Relaxed structures from a DFT study of the reaction O-Hf(NMe2)3* + H2O → O-Hf(NMe2)2(OH)* + HNMe2 (co-reactant's ligand exchange; following O-H* + Hf(NMe2)4 → O-Hf(NMe2)3* + HNMe2; the grafted Hf is bonded to one O and one OH of the surface) on amorphous HfO2 with 6.7 OH per nm²

They can include metastable forms and reference structures, such as a clean host or a free molecule. Learned potentials proposed many of the starting structures, and made any amorphous part.

A slab (C4H26Hf29N2O64), relaxed in r2SCAN+rVV10 with the first 49 atoms held:
125
Lattice="11.0452 0 0 -0.3012 10.8186 0 0 0 30" pbc="T T F"
H 3.936 6.808 6
O 4.146 7.474 6.655
H 0.503 1.544 7.021
H 2.618 3.776 7.006
O 1.034 0.885 7.479
O 1.971 3.436 7.627
H 6.892 8.544 7.691
O 1.544 9.102 7.87
O 9.528 8.735 8.066
Hf 3.057 7.979 8.209
H 4.377 10.627 8.22
O 2.018 6.307 8.3
O 4.565 9.685 8.312
O 6.901 8.256 8.61
Hf -0.088 9.996 8.558
O 10.165 4.413 8.75
Hf 2.333 1.742 8.914
O 4.261 1.958 8.916
Hf 1.026 4.792 8.981
H 6.879 6.044 8.958
O 9.872 0.572 9.287
O 6.962 5.309 9.578
O 7.57 2.533 9.751
Hf 8.725 8.243 9.782
O 1.72 0.124 9.932
Hf 5.617 9.168 10.042
O 1.548 3.061 10.13
Hf 8.717 4.309 10.109
O 3.958 7.954 10.117
Hf 5.618 2.347 10.356
O 9.403 6.454 10.39
O 10.53 9.066 10.431
O 5.564 0.263 10.567
Hf 8.797 1.012 10.78
O 7.66 9.826 10.836
O 0.983 5.385 10.872
O 5.046 4.194 10.951
O 6.887 7.56 10.973
O 9.74 2.813 11.216
Hf 6.206 5.764 11.69
O 1.466 8.172 11.661
Hf 0.732 10.249 11.7
Hf -0.152 6.857 11.828
Hf 0.517 3.438 11.92
O 7.726 4.499 11.956
O 4.279 2.08 12.061
O 6.846 1.814 12.203
Hf 3.387 7.977 12.179
O 5.192 9.052 12.168
O 9.957 0.164 12.265
O 0.984 1.473 12.338
O 4.169 6.112 12.329
Hf 5.157 0.303 12.629
O 10.284 5.028 12.577
O 2.799 10.158 12.552
Hf 4.018 4.009 12.758
O 9.403 8.103 12.784
Hf 7.379 8.676 12.761
O 2.086 3.85 13.163
O 6.741 6.87 13.477
O 6.678 10.442 13.513
Hf 7.46 3.128 13.622
O 5.75 4.231 13.631
O 0.459 9.906 13.729
O 0.405 6.853 13.877
Hf 10.791 1.06 13.987
O -0.074 3.142 14.226
O 8.857 1.732 14.251
O 3.08 8.114 14.271
O 4.386 0.267 14.492
Hf 10.21 5.141 14.556
Hf 10.167 8.603 14.735
O 8.255 4.714 14.809
Hf 2.26 10.098 14.77
O 7.95 8.75 14.879
H 5.772 4.883 14.952
O 3.2 5.16 15.003
Hf 7.914 0.149 15.142
O 1.584 1.208 15.081
O 6.569 1.87 15.128
Hf 1.853 3.318 15.171
Hf 1.929 6.779 15.336
O 3.875 2.844 15.392
Hf 7.42 6.694 15.44
O 9.628 10.525 15.388
O 9.475 6.83 15.53
O 0.73 5.048 15.8
O 0.988 8.585 15.836
O 5.857 5.307 15.879
H 5.006 8.067 15.919
Hf 4.93 1.298 16.131
O 5.821 7.959 16.433
O 3.236 10.548 16.702
O 6.252 10.697 16.721
Hf 4.144 4.618 16.82
H 6.018 9.746 16.803
O 2.936 6.472 17.129
O 2.29 3.62 17.27
H 3.365 9.879 17.404
O 5.034 2.789 17.643
H 1.62 4.215 17.625
N 7.733 6.77 17.715
H 9.602 7.795 17.723
H 7.724 4.664 17.848
H 3.076 7.169 17.804
H 8.177 8.844 17.813
H 9.345 5.399 17.856
C 8.592 7.883 18.142
C 8.31 5.513 18.208
H 5.496 2.93 18.471
O 4.975 5.412 18.501
Hf 5.67 7.17 18.46
O 4.057 8.508 18.487
H 8.681 7.913 19.234
H 8.331 5.483 19.307
H 3.771 8.755 19.371
H 6.436 9.68 19.876
N 6.239 7.641 20.357
C 6.552 9.003 20.73
H 7.586 9.108 21.094
H 6.137 5.709 21.159
C 6.414 6.721 21.46
H 5.889 9.369 21.529
H 7.456 6.699 21.813
H 5.788 6.999 22.322

A slab (C4H26Hf29N2O64), relaxed in r2SCAN+rVV10 with the first 49 atoms held:
125
Lattice="11.0452 0 0 -0.3012 10.8186 0 0 0 30" pbc="T T F"
H 3.936 6.808 6
O 4.147 7.473 6.655
H 0.503 1.544 7.021
H 2.618 3.776 7.005
O 1.034 0.885 7.479
O 1.971 3.436 7.627
H 6.892 8.544 7.691
O 1.544 9.102 7.87
O 9.528 8.735 8.066
Hf 3.057 7.979 8.209
H 4.377 10.627 8.22
O 2.018 6.307 8.3
O 4.565 9.685 8.312
O 6.901 8.257 8.61
Hf -0.088 9.996 8.559
O 10.165 4.413 8.75
Hf 2.333 1.742 8.914
O 4.261 1.958 8.916
Hf 1.026 4.792 8.981
H 6.879 6.044 8.958
O 9.872 0.572 9.287
O 6.962 5.309 9.578
O 7.571 2.533 9.751
Hf 8.725 8.243 9.782
O 1.72 0.124 9.932
Hf 5.617 9.168 10.042
O 1.548 3.061 10.13
Hf 8.717 4.309 10.109
O 3.958 7.954 10.117
Hf 5.618 2.347 10.356
O 9.403 6.454 10.389
O 10.53 9.066 10.431
O 5.564 0.263 10.567
Hf 8.797 1.012 10.78
O 7.66 9.826 10.836
O 0.983 5.385 10.872
O 5.046 4.194 10.951
O 6.887 7.56 10.973
O 9.74 2.813 11.216
Hf 6.206 5.764 11.69
O 1.466 8.172 11.661
Hf 0.733 10.249 11.7
Hf -0.152 6.857 11.828
Hf 0.517 3.438 11.92
O 7.726 4.499 11.956
O 4.279 2.079 12.061
O 6.846 1.814 12.203
Hf 3.387 7.977 12.179
O 5.192 9.052 12.168
O 9.958 0.164 12.265
O 0.984 1.473 12.338
O 4.169 6.112 12.33
Hf 5.156 0.302 12.628
O 10.284 5.028 12.577
O 2.8 10.158 12.551
Hf 4.018 4.009 12.758
O 9.403 8.103 12.784
Hf 7.379 8.677 12.76
O 2.087 3.852 13.164
O 6.74 6.871 13.477
O 6.677 10.442 13.513
Hf 7.46 3.128 13.622
O 5.751 4.233 13.63
O 0.459 9.906 13.729
O 0.406 6.853 13.878
Hf 10.792 1.06 13.987
O -0.073 3.142 14.225
O 8.857 1.733 14.251
O 3.081 8.114 14.272
O 4.384 0.268 14.491
Hf 10.209 5.141 14.556
Hf 10.166 8.603 14.735
O 8.255 4.713 14.808
Hf 2.26 10.098 14.77
O 7.949 8.751 14.878
H 5.773 4.884 14.953
O 3.201 5.162 15.005
Hf 7.913 0.15 15.142
O 1.584 1.209 15.081
O 6.57 1.871 15.128
Hf 1.854 3.318 15.171
Hf 1.928 6.779 15.336
O 3.876 2.846 15.39
Hf 7.418 6.696 15.439
O 9.628 10.525 15.388
O 9.474 6.83 15.53
O 0.729 5.048 15.8
O 0.988 8.585 15.837
O 5.857 5.307 15.88
H 5 8.066 15.904
Hf 4.93 1.298 16.131
O 5.812 7.96 16.423
O 3.236 10.549 16.701
O 6.25 10.695 16.719
Hf 4.145 4.62 16.822
H 6.013 9.744 16.795
O 2.934 6.472 17.131
O 2.291 3.62 17.271
H 3.361 9.88 17.404
O 5.032 2.789 17.643
H 1.621 4.216 17.626
N 7.728 6.787 17.713
H 9.59 7.825 17.71
H 3.069 7.169 17.807
H 8.157 8.864 17.81
H 7.732 4.682 17.855
H 9.349 5.427 17.859
C 8.581 7.906 18.135
C 8.313 5.536 18.211
H 5.488 2.928 18.475
O 4.978 5.416 18.499
Hf 5.662 7.179 18.453
O 4.047 8.514 18.483
H 8.677 7.935 19.227
H 8.334 5.512 19.31
H 3.768 8.763 19.368
H 6.418 9.695 19.84
N 6.231 7.661 20.347
C 6.536 9.03 20.703
H 7.568 9.145 21.067
H 6.144 5.738 21.173
C 6.409 6.756 21.462
H 5.869 9.402 21.496
H 7.45 6.749 21.82
H 5.777 7.04 22.317
